Relaxed structures: F-43m AlAs(110) on Pnma ScAlO3(100)

3 cells of AlAs(110) on 2 of ScAlO3(100), with [1-1-2] along [010]; the film is strained by +3.5% and +0.4% in the plane and −1.0% along its normal. The learned potential PET-MAD placed the film on the substrate, for up to three pairs of terminations. DFT then relaxed up to 6 Å on each side of the interface, with the rest of the substrate held and the rest of the film rigid, and the same atoms of each slab alone.

The interface (55 Al, 27 As, 84 O and 28 Sc atoms), relaxed in r2SCAN+rVV10:
194
Lattice="0 7.1831 0 -9.8511 0 0 0 0 48" pbc="T T F"
O -6.587 0.16 6.534
O -1.662 0.16 6.534
O -6.588 3.433 6.534
O -1.662 3.433 6.534
O -9.313 1.796 7.066
O -4.387 1.796 7.066
Sc -7.237 5.389 7.134
Sc -2.312 5.389 7.134
Al -5.029 0.117 7.485
Al -0.103 0.117 7.485
Sc -7.366 1.797 7.536
Sc -2.44 1.797 7.536
Al -5.029 3.475 7.484
Al -0.103 3.475 7.484
O -5.275 5.387 7.458
O -0.35 5.387 7.458
O -8.371 4.022 8.37
O -3.446 4.022 8.37
O -8.371 6.753 8.371
O -3.446 6.753 8.371
O -5.847 0.423 9.053
O -0.922 0.423 9.053
O -5.848 3.168 9.052
O -0.923 3.168 9.052
Sc -9.699 5.387 9.621
Sc -4.773 5.387 9.621
O -7.997 1.795 9.719
O -3.072 1.795 9.719
Al -7.401 0.029 9.973
Al -2.476 0.029 9.973
Al -7.402 3.563 9.974
Al -2.476 3.563 9.974
O -6.807 5.386 10.148
O -1.881 5.386 10.148
Sc -5.026 1.796 10.381
Sc -0.1 1.796 10.381
O -8.893 4.037 11.016
O -3.967 4.037 11.016
O -8.892 6.739 11.017
O -3.966 6.739 11.017
O -6.447 0.435 11.582
O -1.522 0.435 11.582
O -6.447 3.157 11.582
O -1.522 3.157 11.582
Sc -7.492 5.387 12.235
Sc -2.567 5.387 12.235
O -9.266 1.796 12.375
O -4.34 1.796 12.375
Al -4.926 0 12.6
Al 0 0 12.6
Al -4.926 3.592 12.6
Al 0 3.592 12.6
O -5.511 5.387 12.825
O -0.585 5.387 12.825
Sc -7.285 1.796 12.965
Sc -2.359 1.796 12.965
O -8.329 4.026 13.618
O -3.404 4.026 13.618
O -8.329 6.748 13.618
O -3.404 6.748 13.618
O -5.867 0.435 14.194
O -0.941 0.435 14.194
O -5.867 3.157 14.194
O -0.941 3.157 14.194
Sc -9.747 5.387 14.847
Sc -4.822 5.387 14.847
O -7.973 1.796 14.987
O -3.048 1.796 14.987
Al -7.388 0 15.212
Al -2.463 0 15.212
Al -7.388 3.592 15.212
Al -2.463 3.592 15.212
O -6.803 5.387 15.437
O -1.878 5.387 15.437
Sc -5.029 1.796 15.577
Sc -0.104 1.796 15.577
O -8.91 4.026 16.23
O -3.984 4.026 16.23
O -8.91 6.748 16.23
O -3.984 6.748 16.23
O -6.447 0.435 16.805
O -1.522 0.435 16.805
O -6.447 3.157 16.805
O -1.522 3.157 16.805
Sc -7.492 5.387 17.458
Sc -2.567 5.387 17.458
O -9.266 1.796 17.598
O -4.34 1.796 17.598
Al -4.926 0 17.823
Al 0 0 17.823
Al -4.926 3.592 17.823
Al 0 3.592 17.823
O -5.511 5.387 18.048
O -0.585 5.387 18.048
Sc -7.285 1.796 18.188
Sc -2.359 1.796 18.188
O -8.329 4.026 18.841
O -3.404 4.026 18.841
O -8.329 6.748 18.841
O -3.404 6.748 18.841
O -5.873 0.389 19.43
O -0.933 0.441 19.41
O -5.881 3.123 19.398
O -0.982 3.161 19.39
Sc -9.715 5.394 20.036
Sc -4.862 5.44 20.053
O -3.017 1.816 20.244
O -7.96 1.751 20.256
Al -2.46 3.642 20.434
Al -2.445 7.175 20.438
Al -7.378 3.63 20.458
Al -7.368 7.118 20.511
Sc -0.098 1.851 20.721
O -6.796 5.367 20.69
O -1.813 5.41 20.715
Sc -5.042 1.735 20.771
O -9.05 3.925 21.282
O -3.944 4.136 21.396
O -3.992 6.785 21.407
O -8.858 6.631 21.555
O -1.45 0.44 22.015
O -6.368 3.118 21.964
O -6.433 0.427 22.116
O -1.588 3.276 22.16
O -4.391 1.86 22.738
O -9.43 1.808 22.751
Al -4.897 3.722 22.831
Sc -2.577 5.412 22.757
Al -9.799 3.626 22.912
Al -9.781 0.02 22.964
Al -4.83 7.163 23.1
Sc -7.419 5.539 23.197
Sc -2.507 1.715 23.324
Sc -7.444 1.905 23.276
O -5.484 5.406 23.281
O -8.2 3.73 23.684
O -0.561 5.492 23.662
O -3.129 6.956 23.83
O -3.613 3.861 24.071
O -8.334 0.184 24.165
As -5.282 0.971 25.489
As -1.37 2.797 25.613
Al -0.507 5.153 25.561
Al -3.835 3.176 25.703
Al -7.638 0.32 25.905
As -7.98 5.204 25.959
As -1.676 6.526 27.365
Al -4.203 6.721 27.394
As -4.835 4.301 27.614
Al -0.8 1.664 27.664
As -8.245 1.751 27.749
Al -7.278 4.012 27.825
As -4.871 0.613 29.529
Al -0.86 5.359 29.487
Al -7.342 0.496 29.627
Al -4.062 2.991 29.572
As -1.625 2.967 29.577
As -8.22 5.354 29.641
As -8.186 1.777 31.552
Al -0.802 1.752 31.552
Al -7.37 4.147 31.552
As -4.902 4.171 31.552
Al -4.086 6.541 31.552
As -1.618 6.566 31.552
Al -7.37 0.555 33.536
As -4.902 0.58 33.535
Al -4.086 2.95 33.536
As -1.618 2.974 33.535
Al -0.802 5.344 33.536
As -8.186 5.368 33.535
As -8.186 1.777 35.519
Al -0.802 1.752 35.519
Al -7.37 4.147 35.519
As -4.902 4.171 35.519
Al -4.086 6.541 35.519
As -1.618 6.566 35.519
Al -7.364 0.542 37.484
As -4.887 0.559 37.513
Al -4.08 2.937 37.484
As -1.604 2.954 37.513
As -8.171 5.348 37.513
Al -0.796 5.331 37.484
As -8.185 1.787 39.47
As -4.902 4.181 39.47
As -1.618 6.575 39.47
Al -0.804 1.763 39.563
Al -7.372 4.157 39.563
Al -4.088 6.552 39.563
Al -7.115 0.209 40.978
Al -3.831 2.603 40.978
Al -0.547 4.998 40.978
As -4.801 0.467 41.641
As -1.517 2.861 41.641
As -8.085 5.255 41.641

The strained slab of F-43m AlAs(110) alone (27 Al and 27 As atoms), relaxed in r2SCAN+rVV10:
54
Lattice="0 7.1831 0 -9.8511 0 0 0 0 30.24" pbc="T T F"
As -5.022 0.152 7.011
As -1.738 2.546 7.011
As -8.306 4.941 7.011
Al -4.055 2.29 7.674
Al -0.772 4.684 7.674
Al -7.34 7.079 7.673
Al -1.02 1.451 9.094
Al -7.587 3.845 9.094
Al -4.303 6.239 9.094
As -8.402 1.478 9.18
As -5.118 3.871 9.18
As -1.834 6.266 9.179
As -5.1 0.244 11.136
As -1.817 2.639 11.137
As -8.384 5.033 11.137
Al -7.578 0.231 11.17
Al -4.294 2.625 11.17
Al -1.01 5.02 11.17
Al -1.015 1.435 13.135
As -8.398 1.46 13.135
Al -7.582 3.83 13.135
As -5.114 3.854 13.135
Al -4.298 6.224 13.135
As -1.83 6.248 13.135
Al -7.582 0.238 15.119
As -5.114 0.263 15.118
Al -4.298 2.633 15.119
As -1.83 2.657 15.118
Al -1.015 5.027 15.119
As -8.398 5.051 15.118
Al -1.015 1.435 17.102
As -8.398 1.46 17.102
Al -7.582 3.83 17.102
As -5.114 3.854 17.102
Al -4.298 6.224 17.102
As -1.83 6.248 17.102
Al -7.576 0.225 19.067
As -5.099 0.243 19.096
Al -4.292 2.62 19.067
As -1.816 2.637 19.096
As -8.383 5.031 19.096
Al -1.009 5.014 19.067
Al -1.016 1.446 21.146
As -8.398 1.47 21.053
Al -7.584 3.841 21.146
As -5.114 3.864 21.053
Al -4.3 6.235 21.146
As -1.83 6.259 21.053
Al -4.043 2.286 22.561
Al -0.759 4.681 22.561
Al -7.327 7.075 22.561
As -5.013 0.149 23.224
As -1.729 2.544 23.224
As -8.297 4.938 23.224
